Relaxed structures from a DFT study of Br2 adsorbed on a free monolayer of MoS2

They can include metastable forms and reference structures, such as a clean host or a free molecule. Learned potentials proposed many of the starting structures, and made any amorphous part.

A slab (Br2Mo16S32), relaxed in r2SCAN+rVV10 with the first atom held:
50
Lattice="12.6927 0 0 -6.3464 10.9922 0 0 0 20" pbc="T T F"
S 1.587 0.916 5
S 4.761 0.917 5.002
S 7.934 0.917 5.003
S 11.107 0.917 5.003
S 0.003 3.664 5.003
S 3.172 3.664 5.003
S 6.348 3.663 5.002
S 9.521 3.663 5.003
S -1.586 6.411 5
S 1.588 6.411 5.001
S 4.761 6.411 5
S 7.934 6.411 5.001
S -3.171 9.159 4.999
S 0.001 9.162 5
S 3.174 9.162 5
S 6.346 9.159 4.999
Mo 0.002 1.832 6.558
Mo 3.173 1.831 6.557
Mo 6.347 1.832 6.558
Mo 9.521 1.832 6.559
Mo -1.585 4.58 6.557
Mo 1.588 4.581 6.561
Mo 4.76 4.58 6.556
Mo 7.934 4.58 6.558
Mo -3.172 7.327 6.556
Mo 0 7.329 6.554
Mo 3.175 7.329 6.554
Mo 6.347 7.327 6.556
Mo -4.759 10.073 6.552
Mo -1.586 10.077 6.556
Mo 1.588 10.077 6.557
Mo 4.761 10.077 6.556
S 1.588 0.909 8.108
S 4.759 0.916 8.114
S 7.934 0.916 8.113
S 11.108 0.916 8.114
S 0 3.664 8.114
S 3.176 3.664 8.113
S 6.347 3.665 8.113
S 9.521 3.665 8.114
S -1.585 6.412 8.112
S 1.588 6.418 8.108
S 4.76 6.412 8.112
S 7.934 6.412 8.111
S -3.173 9.159 8.11
S 0 9.16 8.111
S 3.175 9.16 8.111
S 6.348 9.159 8.11
Br 1.638 2.508 11.417
Br 1.637 4.796 11.383

A slab (Br2Mo16S32), relaxed in r2SCAN+rVV10 with the first atom held:
50
Lattice="12.6927 0 0 -6.3464 10.9922 0 0 0 20" pbc="T T F"
S 1.587 0.916 5
S 4.758 0.915 4.998
S 7.934 0.914 4.997
S 11.107 0.914 4.999
S 0 3.663 4.997
S 3.172 3.661 5
S 6.345 3.663 4.997
S 9.517 3.662 4.996
S -1.587 6.413 4.996
S 1.587 6.41 4.999
S 4.758 6.411 4.999
S 7.931 6.412 4.998
S -3.175 9.159 4.997
S 0.001 9.158 4.997
S 3.174 9.158 5
S 6.345 9.159 4.999
Mo -1.589 4.58 6.549
Mo -0.001 1.832 6.555
Mo 3.173 1.83 6.558
Mo 6.347 1.831 6.551
Mo 9.52 1.831 6.553
Mo 1.585 4.578 6.555
Mo 4.759 4.578 6.554
Mo 7.931 4.579 6.552
Mo -3.174 7.327 6.552
Mo 0 7.326 6.553
Mo 3.173 7.326 6.555
Mo 6.346 7.327 6.554
Mo -4.76 10.075 6.553
Mo -1.587 10.073 6.551
Mo 1.586 10.075 6.554
Mo 4.76 10.075 6.555
S 1.585 0.913 8.11
S 4.765 0.911 8.105
S 7.933 0.915 8.108
S 11.106 0.916 8.111
S -0.007 3.666 8.105
S 3.173 3.664 8.111
S 6.346 3.662 8.109
S 9.519 3.664 8.107
S -1.588 6.41 8.107
S 1.585 6.41 8.111
S 4.76 6.41 8.11
S 7.933 6.411 8.108
S -3.173 9.159 8.109
S -0.001 9.158 8.108
S 3.172 9.159 8.11
S 6.347 9.159 8.11
Br 3.361 1.716 11.377
Br 1.38 2.861 11.402
